Relaxed structures: P63/mmc Tl(10-11) on Im-3m Ta(110)

2 cells of Tl(10-11) on 6 of Ta(110), with [2-1-1-3] along [001]; the film is strained by +4.4% and −0.1% in the plane and −3.3% along its normal. The learned potential PET-MAD placed the film on the substrate, for up to three pairs of terminations. DFT then relaxed up to 6 Å on each side of the interface, with the rest of the substrate held and the rest of the film rigid, and the same atoms of each slab alone.

The interface (Ta30Tl20), relaxed in r2SCAN+rVV10:
50
Lattice="-3.8036 -5.3791 0 4.7545 -5.3791 0 0 0 35.84" pbc="T T F"
Ta 0.001 -8.071 6.825
Ta -0.95 -5.382 6.825
Ta 1.902 -5.382 6.825
Ta -1.901 -2.692 6.825
Ta 0.951 -2.692 6.825
Ta 0.001 -0.003 6.825
Ta -1.902 -6.725 9.03
Ta 0.951 -6.725 9.03
Ta -2.852 -4.035 9.03
Ta 0 -4.035 9.03
Ta 2.853 -4.035 9.03
Ta -0.951 -1.346 9.03
Ta 0 -8.069 11.395
Ta -0.951 -5.379 11.395
Ta 1.902 -5.379 11.395
Ta -1.902 -2.69 11.395
Ta 0.951 -2.69 11.395
Ta 0 0 11.395
Ta -1.905 -6.727 13.703
Ta 0.949 -6.724 13.705
Ta 3.803 -6.723 13.705
Ta -2.852 -4.04 13.707
Ta -0.002 -4.033 13.712
Ta 2.849 -4.034 13.702
Ta -0.014 -8.069 15.962
Ta 2.849 -8.064 15.959
Ta -0.947 -5.402 15.971
Ta 1.893 -5.365 15.969
Ta 0.96 -2.698 15.989
Ta 0 -0.013 15.965
Tl 1.326 -6.963 18.449
Tl -2.309 -6.497 18.546
Tl 3.307 -4.228 18.491
Tl -0.522 -3.787 18.46
Tl 3.584 -6.441 20.768
Tl 1.331 -3.562 20.913
Tl -2.642 -4.004 20.988
Tl -0.129 -6.522 21.194
Tl -0.326 -9.18 23.36
Tl -2.704 -6.49 23.36
Tl 2.41 -7.002 23.862
Tl 0.033 -4.312 23.862
Tl -0.432 -6.934 25.922
Tl -2.809 -4.245 25.922
Tl 2.324 -4.787 26.386
Tl -0.053 -2.097 26.386
Tl 1.872 -7.368 28.538
Tl -0.506 -4.679 28.538
Tl 4.581 -5.292 28.992
Tl 2.203 -2.602 28.992

The strained slab of P63/mmc Tl(10-11) alone (Tl20), relaxed in r2SCAN+rVV10:
20
Lattice="-3.8036 -5.3791 0 4.7545 -5.3791 0 0 0 24" pbc="T T F"
Tl 1.032 -5.651 6.817
Tl -1.35 -2.973 6.816
Tl 0.028 -8.887 7.182
Tl -2.352 -6.206 7.181
Tl 3.432 -6.083 9.274
Tl 1.054 -3.392 9.278
Tl -0.055 -6.638 9.774
Tl -2.433 -3.951 9.775
Tl 3.396 -3.847 11.746
Tl 1.019 -1.158 11.746
Tl 2.329 -7.048 12.247
Tl -0.048 -4.359 12.247
Tl -0.513 -6.981 14.307
Tl -2.89 -4.291 14.307
Tl 2.243 -4.833 14.772
Tl -0.134 -2.144 14.772
Tl 1.791 -7.415 16.924
Tl -0.587 -4.725 16.924
Tl 4.5 -5.339 17.378
Tl 2.122 -2.649 17.378
